Relaxed structures from a DFT study of these cases:
- Fe on Ga's site with added H near the interface of amorphous Al2O3 on amorphous InGaZnO4
- Fe on Ga's site near the interface of amorphous Al2O3 on amorphous InGaZnO4

They can include metastable forms and reference structures, such as a clean host or a free molecule. Learned potentials proposed many of the starting structures, and made any amorphous part.

A periodic cell (Al52FeGa19HIn20O158Zn20, charge -1, net moment 3 μB), relaxed in r2SCAN:
271
Lattice="11 0 0 0 11 0 0 0 25.6374" pbc="T T T"
O 7.574 9.486 0.198
O 0.286 9.918 0.213
Ga 8.29 3.752 0.299
In 2.558 3.947 0.484
O 5.698 7.183 0.637
Zn 6.965 0.26 0.689
Zn 3.559 0.542 0.685
In 9.41 9.09 1.039
Ga 5.683 5.295 1.06
O 8.956 5.331 1.069
In 3.567 7.512 1.073
O 1.382 7.719 1.12
O 5.834 3.228 1.154
In 10.94 6.143 1.171
O 3.829 5.385 1.292
O 3.076 2.205 1.634
O 9.076 2.663 1.591
Zn 10.978 2.892 1.636
O 3.334 9.81 1.581
O 0.397 0.967 1.722
Zn 1.456 9.64 1.834
O 0.928 4.471 2.159
O 5.806 0.289 2.327
O 8.771 10.614 2.421
O 9.624 7.539 2.518
Ga 5.773 2.119 2.557
O 6.381 5.543 2.841
Zn 8.432 5.807 2.937
Ga 10.349 0.299 3.064
O 4.273 7.689 3.073
Ga 2.815 2.023 3.431
Zn 8.842 2.869 3.498
O 0.371 9.72 3.476
In 4.246 9.873 3.488
O 1.03 6.712 3.689
O 7.139 2.099 3.802
O 4.57 2.682 3.874
Zn 4.96 4.697 3.954
Ga 1.307 4.866 3.965
Ga 10.705 7.97 3.969
O 2.874 0.356 4.149
In 7.359 10.921 4.111
O 9.361 4.551 4.224
O 1.579 2.996 4.329
Zn 2.858 7.106 4.273
In 6.029 7.319 4.256
O 6.012 9.381 4.433
O 10.075 1.456 4.462
O 3.176 5.171 4.557
O 7.916 6.883 4.99
Zn 1.568 10.169 5.025
O 2.938 8.83 5.113
Ga 5.697 2.422 5.479
O 6.149 4.234 5.504
O 8.733 10.041 5.46
Zn 0.104 2.95 5.654
O 10.629 8.124 5.767
O 6.549 0.88 5.909
O 0.829 4.911 5.891
In 8.29 4.974 5.943
O 5.013 6.82 6.062
In 2.769 4.077 6.407
In 9.765 0.519 6.455
O 4.111 2.343 6.562
In 8.628 8.227 6.599
Zn 0.256 6.534 6.732
O 0.828 10.736 6.735
In 3.874 8.292 6.918
Zn 2.682 0.93 7.049
O 9.713 2.604 7.01
O 1.474 2.536 7.157
Zn 5.655 5.38 7.266
O 4.141 10.401 7.27
O 9.377 6.291 7.38
O 1.733 7.66 7.593
In 6.341 10.803 7.645
O 7.415 4.383 7.757
O 6.998 8.807 7.835
Ga 0.813 9.279 7.917
O 8.418 0.391 8.107
O 4.024 4.502 8.059
In 8.073 2.521 8.483
Ga 4.388 2.656 8.506
O 6.056 1.821 8.6
O 10.105 9.021 8.622
In 0.224 3.02 8.794
Zn 8.478 5.5 8.997
O 4.123 8.336 9.05
O 3.259 1.167 9.075
O 5.936 6.143 9.112
Ga 3.829 10.264 9.154
O 1.932 9.772 9.358
Zn 2.296 7.442 9.509
O 10.893 1.12 9.609
O 9.405 3.787 9.626
In 6.223 8.136 9.703
O 5.597 10.388 9.888
In 9.312 10.866 9.947
O 1.719 3.844 9.964
Ga 4.715 5.203 10.117
Ga 10 7.864 10.131
Zn 1.596 0.498 10.164
O 8.335 7.028 10.227
O 4.574 3.32 10.332
O 0.523 6.908 10.373
Zn 6.062 1.319 10.541
O 8.031 1.466 10.574
O 3.207 6.22 10.694
Ga 2.911 2.971 11.151
H 3.351 8.998 11.333
O 9.763 9.341 11.297
In 1.283 5.295 11.548
O 2.163 1.411 11.722
In 9.209 2.798 11.661
O 5.637 5.675 11.79
Zn 7.617 6.197 11.925
O 3.223 9.807 11.855
O 5.837 8.434 12.027
Fe 4.357 7.074 12.131
O 10.984 3.667 12.156
O 5.257 1.213 12.268
Zn 5.162 10.301 12.312
O 8.231 4.483 12.442
O 2.879 4.17 12.529
O 10.144 1.118 12.816
Ga 0.965 1.332 13.092
Ga 9.777 8.911 13.089
O 8.309 7.702 13.214
Zn 4.444 4.778 13.346
O 0.537 8.298 13.422
Ga 2.248 9.201 13.389
O 3.176 7.531 13.469
O 0.646 5.587 13.632
Ga 5.977 1.996 13.721
Ga 6.7 8.409 13.77
O 7.82 2.17 13.86
Al 0.003 3.997 13.895
O 5.918 3.807 14.029
O 1.492 10.812 13.997
Al 7.792 4.04 14.084
O 6.317 10.184 14.077
O 1.002 2.634 14.369
Al 0.673 6.978 14.617
O 9.478 9.908 14.585
In 9.337 1.028 14.816
O 9.5 3.893 14.862
O 7.461 5.572 15.042
O 5.741 7.618 15.235
O 3.119 9.285 15.155
O 4.13 5.726 15.273
Al 3.638 7.544 15.306
O 5.338 1.435 15.409
O 10.228 7.223 15.584
O 1.984 6.788 15.739
Al 1.947 10.47 15.725
Al 6.22 10.916 15.681
Al 5.817 5.706 15.822
O 3.085 3.421 15.855
Al 8.671 6.469 16.022
Al 9.837 8.958 16.044
Al 1.404 2.559 16.125
Al 2.502 5.079 16.101
O 7.858 0.274 16.258
O 2.253 1.04 16.343
Al 4.6 2.753 16.428
O 0.714 4.287 16.398
O 8.206 8.214 16.369
O 0.45 9.682 16.407
O 10.538 1.887 16.45
Al 9.844 3.589 16.684
O 5.73 4.113 16.771
O 5.546 9.753 16.805
Al 6.525 8.214 16.941
O 8.061 2.808 17.215
O 8.917 5.15 17.202
O 3.963 7.687 17.287
O 6.622 6.391 17.381
Al 7.273 4.326 17.614
O 2.716 10.18 17.71
Al 7.907 1.159 17.786
Al 4.189 9.332 17.84
O 2.61 5.247 17.874
O 4.295 1.943 17.952
O 1.534 2.564 18.128
Al 0.968 9.589 18.122
Al 2.63 1.072 18.182
Al 2.756 6.907 18.349
O 10.273 3.497 18.528
Al 1.132 4.348 18.484
O 1.377 7.953 18.574
O 10.185 9.094 18.601
O 6.488 0.541 18.653
Al 10.886 1.809 18.716
O 6.761 8.507 18.72
O 9.323 0.827 18.78
O 0.093 5.763 18.842
O 0.856 0.209 18.871
Al 7.2 6.787 19.148
Al 9.453 5.043 19.22
O 7.457 4.732 19.33
Al 10.684 7.434 19.282
O 8.931 6.828 19.361
Al 5.118 1.51 19.485
O 4.557 9.353 19.628
Al 9.478 10.312 19.677
Al 6.385 9.974 19.791
O 3.338 0.883 19.911
O 3.465 6.777 19.964
O 1.838 4.29 20.298
O 5.948 6.392 20.35
O 0.428 1.913 20.503
O 5.989 2.799 20.457
O 7.988 10.19 20.525
Al 0.967 0.2 20.754
Al 6.149 4.623 20.775
Al 4.853 7.771 20.751
O 2.055 9.754 20.848
O 5.571 0.348 20.887
O 9.778 4.705 20.948
Al 2.94 5.478 21.028
O 0.113 7.462 21.004
Al 3.752 10.455 20.964
O 10.433 10.376 21.113
Al 1.307 3.047 21.443
O 6.208 8.777 21.463
O 4.367 4.569 21.606
Al 6.596 1.657 21.819
Al 0.073 5.775 21.819
Al 1.665 8.17 21.773
O 3.626 8.292 22.008
Al 7.589 9.62 22.147
O 8.26 2.34 22.242
O 1.851 6.294 22.159
O 7.183 4.857 22.29
Al 8.863 4.197 22.384
O 2.687 2.464 22.472
O 1.009 0.441 22.566
O 0.471 4.008 22.637
O 3.869 10.947 22.767
Al 4.136 3.377 22.899
Al 10.606 10.235 22.894
O 6.985 0.106 23.016
O 9.055 9.076 23.001
O 5.606 2.408 23.118
O 9.788 5.939 23.09
Al 2.475 0.876 23.312
O 0.758 8.839 23.272
O 5.019 6.441 23.567
Al 4.144 7.913 23.63
Al 6.572 5.761 23.695
Al 9.276 7.458 23.763
Al 5.348 10.832 23.751
Al 8.703 1.727 23.864
O 9.992 0.536 24.189
O 9.315 3.545 24.183
O 7.574 7.163 24.183
O 5.359 9.124 24.248
Al 0.097 3.955 24.324
O 4.045 3.48 24.666
O 2.828 8.045 24.758
O 2.159 0.564 24.974
Al 5.705 2.651 25.008
Al 1.043 8.387 25.009
O 6.682 4.604 25.074
O 5.198 0.82 25.227
O 7.501 1.963 25.168
O 0.987 5.17 25.206
O 10.261 7.664 25.227
Al 6.559 8.224 25.196
O 0.579 2.591 25.332
Al 0.447 0.754 25.495

A periodic cell (Al52FeGa19HIn20O158Zn20, net moment 2 μB), relaxed in r2SCAN:
271
Lattice="11 0 0 0 11 0 0 0 25.6374" pbc="T T T"
O 7.577 9.491 0.198
O 0.28 9.922 0.216
Ga 8.287 3.756 0.303
In 2.558 3.944 0.494
O 5.687 7.188 0.624
Zn 6.975 0.27 0.679
Zn 3.559 0.538 0.675
Ga 5.683 5.301 1.049
In 9.411 9.088 1.037
O 8.961 5.329 1.075
In 3.558 7.508 1.068
O 1.378 7.723 1.123
O 5.841 3.23 1.151
In 10.946 6.141 1.175
O 3.831 5.38 1.304
O 3.086 2.198 1.634
O 9.073 2.652 1.583
Zn 10.973 2.889 1.636
O 3.336 9.813 1.578
O 0.407 0.967 1.728
Zn 1.46 9.647 1.829
O 0.931 4.458 2.162
O 5.819 0.284 2.323
O 8.78 10.617 2.414
Ga 5.768 2.113 2.546
O 9.639 7.541 2.514
O 6.379 5.543 2.825
Zn 8.44 5.808 2.938
Ga 10.357 0.293 3.066
O 4.269 7.686 3.061
Ga 2.817 2.007 3.426
Zn 8.847 2.854 3.489
O 0.383 9.718 3.477
In 4.252 9.864 3.479
O 1.036 6.689 3.69
O 7.135 2.102 3.797
O 4.57 2.668 3.872
Zn 4.939 4.689 3.908
Ga 1.294 4.842 3.973
Ga 10.73 7.965 3.958
In 7.366 10.917 4.092
O 2.895 0.349 4.162
O 9.389 4.532 4.207
In 6.035 7.313 4.218
O 1.584 2.971 4.337
Zn 2.869 7.08 4.265
O 6.021 9.375 4.423
O 10.076 1.444 4.468
O 3.167 5.142 4.556
O 7.926 6.849 4.934
Zn 1.581 10.167 5.021
O 2.93 8.811 5.101
O 8.754 10.022 5.42
Ga 5.723 2.415 5.455
O 6.148 4.236 5.458
Zn 0.127 2.903 5.668
O 10.648 8.1 5.761
O 6.593 0.887 5.909
O 0.829 4.875 5.905
In 8.312 4.949 5.913
O 4.989 6.798 5.996
In 2.778 4.04 6.401
In 9.782 0.475 6.451
In 8.637 8.195 6.525
O 4.162 2.333 6.585
Zn 0.261 6.506 6.732
O 0.849 10.711 6.739
In 3.862 8.252 6.892
O 9.769 2.542 7.046
Zn 2.725 0.904 7.063
Zn 5.647 5.312 7.141
O 1.519 2.502 7.18
O 4.16 10.36 7.275
O 9.362 6.271 7.357
O 1.741 7.617 7.608
In 6.36 10.766 7.606
O 7.443 4.281 7.691
O 6.991 8.763 7.71
Ga 0.841 9.249 7.906
O 8.434 0.338 8.107
O 4.027 4.485 8.07
In 8.084 2.462 8.482
Ga 4.432 2.619 8.53
O 10.14 9.017 8.625
O 6.071 1.741 8.654
In 0.229 2.992 8.798
O 5.983 6.071 8.931
Zn 8.439 5.456 8.952
O 4.137 8.252 9.025
O 3.316 1.12 9.104
Ga 3.874 10.199 9.156
O 1.974 9.725 9.357
O 10.944 1.093 9.623
O 9.39 3.761 9.629
Zn 2.312 7.458 9.555
In 6.264 8.036 9.55
O 5.659 10.239 9.875
In 9.358 10.847 9.943
O 1.707 3.877 9.965
Ga 4.703 5.217 9.969
Ga 10.022 7.858 10.112
Zn 1.65 0.459 10.165
O 8.347 7.033 10.172
O 4.579 3.36 10.336
O 0.551 6.911 10.388
Zn 6.114 1.129 10.56
O 8.057 1.416 10.588
O 3.269 6.227 10.797
Ga 2.917 2.984 11.119
O 9.784 9.322 11.299
H 3.406 8.984 11.375
O 5.741 5.989 11.493
In 1.234 5.287 11.56
O 2.163 1.432 11.713
In 9.161 2.813 11.665
O 3.197 9.807 11.845
Zn 7.701 6.279 11.919
Fe 4.433 6.983 12.146
O 10.927 3.685 12.17
O 5.261 1.15 12.274
O 8.171 4.522 12.429
O 5.635 8.372 12.381
O 2.813 4.159 12.517
Zn 5.07 10.27 12.534
O 10.122 1.124 12.823
Ga 0.947 1.339 13.068
Ga 9.776 8.954 13.098
O 8.297 7.752 13.221
O 3.224 7.492 13.377
O 0.531 8.298 13.423
Ga 2.221 9.185 13.356
O 0.615 5.597 13.641
Ga 5.972 2.001 13.697
O 7.801 2.214 13.851
Al 10.968 4.007 13.91
Zn 4.024 4.408 13.854
Ga 6.724 8.42 13.919
O 5.836 3.823 13.954
O 1.497 10.819 13.969
Al 7.737 4.081 14.071
O 6.366 10.216 14.156
O 0.987 2.642 14.35
Al 0.626 6.988 14.625
O 9.478 9.926 14.607
In 9.318 1.049 14.813
O 9.459 3.922 14.867
O 7.422 5.605 15.043
O 3.119 9.28 15.087
O 4.107 5.757 15.343
Al 3.641 7.562 15.314
O 5.707 7.632 15.323
O 5.342 1.467 15.411
O 10.207 7.247 15.613
O 1.973 6.821 15.701
Al 1.963 10.49 15.697
Al 6.23 10.961 15.743
O 3.119 3.481 15.753
Al 5.806 5.755 15.869
Al 8.649 6.489 16.031
Al 1.364 2.565 16.105
Al 2.425 5.116 16.142
Al 9.829 8.988 16.085
O 7.875 0.311 16.288
O 2.271 1.076 16.308
O 0.716 4.308 16.342
O 8.169 8.24 16.345
O 10.531 1.917 16.444
Al 4.607 2.774 16.436
O 0.467 9.701 16.382
Al 9.817 3.611 16.687
O 5.734 4.136 16.763
O 5.536 9.779 16.837
Al 6.513 8.238 16.987
O 8.059 2.839 17.239
O 8.909 5.173 17.206
O 3.933 7.71 17.3
O 6.626 6.403 17.417
Al 7.266 4.356 17.635
O 2.718 10.205 17.664
Al 7.91 1.195 17.816
O 2.583 5.266 17.891
Al 4.178 9.35 17.864
O 4.282 1.985 17.952
O 1.538 2.594 18.095
Al 0.971 9.613 18.096
Al 2.627 1.092 18.167
Al 2.748 6.927 18.381
O 10.287 3.523 18.523
Al 1.126 4.356 18.544
O 10.167 9.116 18.548
O 1.372 7.983 18.574
O 6.479 0.57 18.651
Al 10.889 1.828 18.711
O 6.766 8.525 18.745
O 0.868 0.231 18.847
O 9.332 0.851 18.79
O 0.092 5.786 18.839
Al 9.452 5.067 19.23
Al 7.204 6.804 19.183
O 7.464 4.756 19.348
Al 10.685 7.458 19.28
O 8.936 6.855 19.368
Al 5.111 1.534 19.49
O 4.549 9.365 19.637
Al 9.472 10.322 19.667
Al 6.377 9.994 19.811
O 3.339 0.894 19.892
O 3.462 6.784 19.982
O 1.837 4.298 20.314
O 5.943 6.406 20.369
O 0.441 1.93 20.484
O 5.989 2.817 20.456
O 7.988 10.216 20.526
Al 0.971 0.212 20.742
Al 6.145 4.636 20.794
Al 4.85 7.784 20.773
O 2.059 9.77 20.839
O 5.564 0.369 20.886
O 9.785 4.719 20.948
O 0.119 7.48 20.999
Al 3.75 10.475 20.967
Al 2.939 5.489 21.053
O 10.444 10.373 21.09
Al 1.301 3.05 21.461
O 6.207 8.802 21.462
O 4.364 4.575 21.614
Al 6.599 1.673 21.824
Al 0.07 5.794 21.827
Al 1.666 8.19 21.778
O 3.619 8.308 22.016
O 8.265 2.354 22.241
O 1.843 6.308 22.17
Al 7.592 9.638 22.151
O 7.186 4.869 22.295
Al 8.87 4.214 22.39
O 1.004 0.463 22.549
O 2.686 2.474 22.476
O 0.462 4.016 22.644
O 3.866 10.962 22.764
Al 4.134 3.385 22.909
Al 10.606 10.248 22.884
O 6.981 0.12 23.013
O 9.059 9.089 22.993
O 5.606 2.421 23.118
O 9.779 5.954 23.084
Al 2.468 0.883 23.312
O 0.761 8.86 23.271
O 5.018 6.453 23.549
Al 4.14 7.923 23.637
Al 6.571 5.774 23.698
Al 5.345 10.842 23.75
Al 9.271 7.471 23.764
Al 8.71 1.741 23.863
O 9.995 0.544 24.181
O 9.316 3.556 24.188
O 7.57 7.179 24.181
O 5.354 9.135 24.247
Al 0.099 3.955 24.333
O 4.044 3.486 24.673
O 2.82 8.046 24.758
O 2.153 0.558 24.969
Al 5.705 2.656 25.009
Al 1.037 8.394 25.008
O 6.682 4.616 25.075
O 5.198 0.828 25.225
O 7.501 1.97 25.163
O 0.991 5.171 25.212
O 10.262 7.668 25.222
Al 6.554 8.237 25.197
O 0.582 2.59 25.335
Al 0.445 0.755 25.499

A periodic cell (Al52FeGa19HIn20O158Zn20, net moment 4 μB), relaxed in r2SCAN:
271
Lattice="11 0 0 0 11 0 0 0 25.6374" pbc="T T T"
O 7.59 9.483 0.231
O 0.28 9.913 0.246
Ga 8.302 3.742 0.319
In 2.578 3.948 0.5
Zn 6.923 0.245 0.667
Zn 3.553 0.533 0.667
O 5.72 7.188 0.663
Ga 5.704 5.301 1.084
O 8.982 5.318 1.093
In 3.588 7.514 1.081
O 1.397 7.714 1.13
In 9.421 9.084 1.078
O 5.859 3.22 1.179
In 10.96 6.135 1.16
O 3.848 5.387 1.319
O 3.094 2.196 1.632
O 9.08 2.65 1.617
Zn 10.986 2.881 1.647
O 3.357 9.8 1.581
O 0.406 0.958 1.754
Zn 1.481 9.639 1.838
O 0.94 4.46 2.172
O 5.818 0.278 2.329
O 9.669 7.523 2.541
O 8.825 10.562 2.53
Ga 5.813 2.101 2.575
O 6.411 5.548 2.869
Zn 8.468 5.789 2.956
Ga 10.397 0.293 3.131
O 4.335 7.695 3.088
Ga 2.865 2.017 3.43
Zn 8.87 2.839 3.528
O 0.429 9.709 3.499
In 4.318 9.877 3.465
O 1.086 6.692 3.704
O 7.167 2.059 3.831
O 4.614 2.672 3.896
Zn 5.005 4.689 3.984
Ga 1.348 4.844 3.969
Ga 10.772 7.957 3.972
O 2.944 0.349 4.139
In 7.441 10.921 4.203
O 1.63 2.974 4.342
O 9.357 4.526 4.254
Zn 2.909 7.099 4.267
In 6.082 7.329 4.287
O 10.095 1.436 4.54
O 6.068 9.398 4.458
O 3.214 5.162 4.573
O 7.965 6.891 5.016
Zn 1.64 10.189 5.014
O 2.983 8.822 5.111
Ga 5.734 2.412 5.516
O 6.187 4.221 5.534
O 8.779 10.076 5.612
Zn 0.126 2.892 5.657
O 10.696 8.101 5.773
O 0.843 4.861 5.881
O 6.675 0.937 6.009
In 8.29 4.971 5.962
O 5.074 6.795 6.089
In 2.79 4.045 6.397
O 4.15 2.343 6.593
In 8.722 8.214 6.649
In 9.797 0.512 6.667
Zn 0.303 6.485 6.726
O 0.866 10.729 6.71
In 3.92 8.282 6.903
Zn 2.739 0.913 7.079
O 9.729 2.613 7.078
O 1.502 2.512 7.175
O 4.216 10.398 7.237
Zn 5.662 5.374 7.345
O 9.427 6.241 7.378
O 1.787 7.594 7.564
In 6.439 10.803 7.698
O 7.424 4.415 7.797
O 7.031 8.769 7.777
Ga 0.827 9.204 7.791
O 3.996 4.515 8.071
O 8.461 0.405 8.347
In 8.047 2.547 8.549
O 10.141 8.925 8.496
Ga 4.393 2.683 8.561
O 6.044 1.855 8.677
In 0.232 3.033 8.791
Zn 8.53 5.511 9.015
O 4.207 8.305 9.009
O 3.309 1.136 9.09
Ga 3.904 10.22 9.108
O 5.914 6.101 9.245
O 2.015 9.718 9.199
O 10.947 1.079 9.473
Zn 2.239 7.608 9.542
In 6.287 8.141 9.635
O 9.432 3.824 9.665
O 5.688 10.358 9.796
O 1.643 3.95 9.99
Zn 1.61 0.401 10.112
Ga 9.936 7.955 10.081
Ga 4.573 5.297 10.181
O 8.287 7.06 10.197
In 9.357 0.166 10.374
O 4.497 3.427 10.386
O 0.453 7.004 10.415
Zn 6.017 1.21 10.584
O 7.927 1.675 10.668
O 3.139 6.399 10.736
Ga 2.836 3.05 11.169
O 9.476 9.335 11.298
H 0.922 10.065 11.342
O 2.143 1.442 11.636
In 1.15 5.357 11.588
In 9.114 3.018 11.725
Zn 7.476 6.357 11.926
O 3.389 9.142 11.949
O 5.354 5.993 11.952
Fe 4.234 7.476 12.032
O 5.869 8.468 11.999
O 5.145 1.151 12.282
O 10.948 3.649 12.292
O 8.06 4.646 12.436
O 2.76 4.24 12.542
O 10.028 1.043 12.558
Ga 1.681 9.495 12.62
Zn 4.861 10.288 12.622
Ga 0.835 1.403 12.912
Ga 9.642 8.921 13.108
O 8.225 7.708 13.28
O 0.424 8.304 13.34
Zn 4.241 4.946 13.474
O 3.432 7.023 13.498
O 0.51 5.67 13.608
Ga 5.881 2.06 13.669
O 7.748 2.226 13.762
Ga 6.63 8.414 13.832
O 1.48 10.87 13.814
O 5.805 3.87 13.961
Al 0.039 4.047 14.1
Al 7.687 4.102 14.076
O 6.241 10.181 14.102
O 0.868 2.489 14.335
Al 0.639 7.056 14.605
O 9.469 9.962 14.603
In 9.279 1.091 14.755
O 9.392 3.846 14.84
O 3.189 9.232 15.036
O 7.418 5.59 15.079
Al 3.627 7.546 15.329
O 5.708 7.603 15.27
O 5.302 1.467 15.366
O 4.101 5.695 15.451
Al 1.987 10.408 15.47
O 10.206 7.273 15.593
O 1.962 6.79 15.682
Al 6.165 10.95 15.696
O 3.039 3.393 15.805
Al 5.793 5.716 15.891
O 0.65 4.274 16.03
Al 8.654 6.503 16.021
Al 1.386 2.489 16.058
Al 2.43 5.059 16.079
Al 9.837 9.003 16.11
O 7.811 0.345 16.214
O 2.221 0.949 16.264
O 8.173 8.246 16.345
O 0.524 9.652 16.288
Al 4.574 2.775 16.403
O 10.493 1.881 16.457
Al 9.791 3.587 16.661
O 5.738 4.095 16.785
O 5.546 9.759 16.823
Al 6.519 8.226 16.961
O 8.067 2.838 17.246
O 8.924 5.175 17.195
O 3.937 7.674 17.311
O 6.619 6.395 17.415
Al 7.271 4.352 17.632
Al 7.887 1.179 17.772
O 2.487 5.224 17.847
O 2.756 10.189 17.761
O 4.278 1.939 17.913
Al 4.192 9.315 17.855
O 1.526 2.575 18.023
Al 1.019 9.607 18.005
Al 2.63 1.041 18.113
Al 2.719 6.885 18.346
O 10.156 9.111 18.438
O 10.32 3.527 18.486
O 1.358 7.971 18.537
O 6.476 0.558 18.642
Al 10.874 1.793 18.626
Al 1.143 4.303 18.644
O 9.308 0.83 18.75
O 6.761 8.515 18.731
O 0.841 0.202 18.804
O 0.117 5.76 18.887
Al 9.455 5.066 19.21
Al 7.206 6.801 19.172
Al 10.697 7.458 19.246
O 7.475 4.759 19.345
O 8.946 6.859 19.338
Al 5.103 1.535 19.465
O 4.563 9.351 19.645
Al 9.481 10.299 19.614
Al 6.382 9.988 19.793
O 3.322 0.916 19.889
O 3.447 6.746 19.952
O 1.875 4.238 20.341
O 0.446 1.918 20.425
O 5.983 2.82 20.449
O 5.946 6.402 20.367
O 8.001 10.186 20.5
Al 0.979 0.198 20.688
Al 6.154 4.636 20.798
Al 4.841 7.777 20.752
O 2.08 9.765 20.848
O 5.563 0.372 20.874
O 9.772 4.72 20.936
Al 3.758 10.498 20.935
O 0.116 7.497 20.978
O 10.456 10.346 21.046
Al 2.942 5.475 21.061
Al 1.29 2.992 21.475
O 6.203 8.793 21.471
O 4.373 4.581 21.642
Al 6.597 1.673 21.814
Al 0.049 5.801 21.797
Al 1.671 8.18 21.767
O 3.611 8.229 22.02
Al 7.6 9.627 22.13
O 8.269 2.347 22.246
O 1.811 6.278 22.154
O 7.196 4.861 22.307
Al 8.883 4.199 22.391
O 0.994 0.479 22.508
O 2.687 2.462 22.505
O 0.417 3.963 22.633
Al 10.612 10.244 22.849
O 3.867 10.935 22.753
Al 4.139 3.376 22.922
O 6.989 0.111 23.001
O 9.067 9.084 22.983
O 5.613 2.411 23.124
O 9.788 5.954 23.081
Al 2.462 0.852 23.299
O 0.771 8.864 23.271
O 5.034 6.436 23.621
Al 4.153 7.905 23.644
Al 6.59 5.76 23.719
Al 5.351 10.828 23.733
Al 9.285 7.472 23.766
Al 8.706 1.723 23.867
O 10.003 0.531 24.177
O 9.313 3.544 24.209
O 7.589 7.17 24.199
Al 0.103 3.926 24.333
O 5.367 9.126 24.258
O 4.063 3.481 24.689
O 2.833 8.049 24.769
O 2.141 0.529 24.96
Al 5.718 2.651 25.021
Al 1.049 8.398 25.012
O 6.701 4.606 25.103
O 5.195 0.814 25.216
O 7.505 1.95 25.178
O 1.003 5.143 25.207
O 10.273 7.667 25.232
Al 6.57 8.227 25.208
O 0.578 2.57 25.353
Al 0.439 0.74 25.509
